Relaxed structures: Im-3m Li(110) on P63/mmc RhTe(10-10)

8 cells of Li(110) on 3 of RhTe(10-10), with [001] along [1-21-3]; the film is strained by +0.4% and −0.1% in the plane and −0.1% along its normal. The learned potential PET-MAD placed the film on the substrate, for up to three pairs of terminations. DFT then relaxed up to 6 Å on each side of the interface, with the rest of the substrate held and the rest of the film rigid, and the same atoms of each slab alone.

The interface (Li40Rh24Te24), relaxed in r2SCAN+rVV10:
88
Lattice="4.0058 5.6933 0 -8.0115 5.6933 0 0 0 38.4" pbc="T T F"
Te -0.003 1.421 7.527
Te -4.009 7.114 7.527
Te -0.003 7.114 7.527
Rh -2.002 2.793 8.764
Rh -6.013 5.74 8.767
Rh -2.007 5.74 8.767
Rh 1.998 5.74 8.767
Rh -6.007 8.487 8.764
Rh -2.002 8.487 8.764
Te -4.009 4.268 9.723
Te -0.003 4.268 9.723
Te -4.009 9.961 9.723
Te -2.003 1.423 10.989
Te -6.009 7.116 10.989
Te -2.003 7.116 10.989
Rh -4.005 2.849 12.074
Rh 0 2.849 12.074
Rh -4.006 5.69 12.073
Rh -0.001 5.69 12.073
Rh -4.005 8.542 12.074
Rh -4.006 11.384 12.073
Te -6.009 4.27 13.251
Te -2.003 4.27 13.251
Te 2.003 4.27 13.251
Te 0 1.423 14.407
Te -4.006 7.117 14.407
Te 0 7.117 14.407
Rh -2.032 2.852 15.56
Rh 1.966 2.851 15.564
Rh -5.97 5.683 15.556
Rh -1.974 5.687 15.556
Rh 2.039 5.687 15.559
Rh -2.035 8.541 15.566
Te -4.005 4.26 16.72
Te -0.001 4.275 16.717
Te -4.006 9.958 16.731
Te -2.005 1.424 17.848
Te -6.008 7.114 17.844
Te -2.003 7.123 17.854
Rh -0.029 2.816 18.98
Rh -7.982 5.726 19.006
Rh -3.972 5.721 18.966
Rh 0.018 5.728 18.991
Rh -4.038 8.501 19.032
Rh -0.028 8.509 19.015
Te -2.002 4.276 20.356
Te 2.002 4.277 20.358
Te -2.01 9.947 20.379
Li -1.981 1.416 20.474
Li -6.019 7.114 20.451
Li -2.022 7.129 20.5
Li 0.023 2.85 21.648
Li -4.053 5.698 21.636
Li -3.948 2.846 21.673
Li -0.014 5.7 21.652
Li -4.063 8.559 21.729
Li -3.982 11.366 21.707
Li -5.86 4.165 23.496
Li -2.017 4.311 23.483
Li 1.854 4.329 23.5
Li -6.142 7.086 23.828
Li -1.174 1.478 23.954
Li -3.137 7.068 24.031
Li -0.143 7.097 24.122
Li -3.134 2.829 26.317
Li -0.129 2.829 26.317
Li -7.14 5.676 26.317
Li -4.135 5.676 26.317
Li -1.131 5.676 26.317
Li 1.873 5.676 26.317
Li -5.137 8.522 26.317
Li -2.132 8.522 26.317
Li -1.126 1.409 28.73
Li -5.132 4.255 28.73
Li -2.128 4.255 28.73
Li 0.877 4.255 28.73
Li -6.133 7.102 28.73
Li -3.129 7.102 28.73
Li -0.125 7.102 28.73
Li -4.13 9.949 28.73
Li -3.142 2.845 31.089
Li -0.138 2.845 31.089
Li -7.148 5.692 31.089
Li -4.144 5.692 31.089
Li -1.139 5.692 31.089
Li 1.865 5.692 31.089
Li -5.145 8.539 31.089
Li -2.141 8.539 31.089

The strained slab of Im-3m Li(110) alone (Li40), relaxed in r2SCAN+rVV10:
40
Lattice="4.0058 5.6933 0 -8.0115 5.6933 0 0 0 23.04" pbc="T T F"
Li -3.142 2.836 6.751
Li -0.137 2.836 6.751
Li -7.147 5.683 6.751
Li -4.143 5.683 6.751
Li -1.139 5.683 6.751
Li 1.866 5.683 6.751
Li -5.144 8.53 6.751
Li -2.14 8.53 6.751
Li -1.126 1.4 9.108
Li -5.132 4.247 9.108
Li -2.128 4.247 9.108
Li 0.876 4.247 9.108
Li -6.134 7.093 9.108
Li -3.129 7.093 9.108
Li -0.125 7.093 9.108
Li -4.131 9.94 9.108
Li -3.132 2.818 11.517
Li -0.128 2.818 11.517
Li -7.138 5.665 11.517
Li -4.133 5.665 11.517
Li -1.129 5.665 11.517
Li 1.875 5.665 11.517
Li -5.135 8.512 11.517
Li -2.13 8.512 11.517
Li -1.124 1.398 13.93
Li -5.13 4.245 13.93
Li -2.126 4.245 13.93
Li 0.879 4.245 13.93
Li -6.131 7.091 13.93
Li -3.127 7.091 13.93
Li -0.123 7.091 13.93
Li -4.128 9.938 13.93
Li -3.14 2.835 16.289
Li -0.136 2.835 16.289
Li -7.146 5.681 16.289
Li -4.142 5.681 16.289
Li -1.138 5.681 16.289
Li 1.867 5.681 16.289
Li -5.143 8.528 16.289
Li -2.139 8.528 16.289
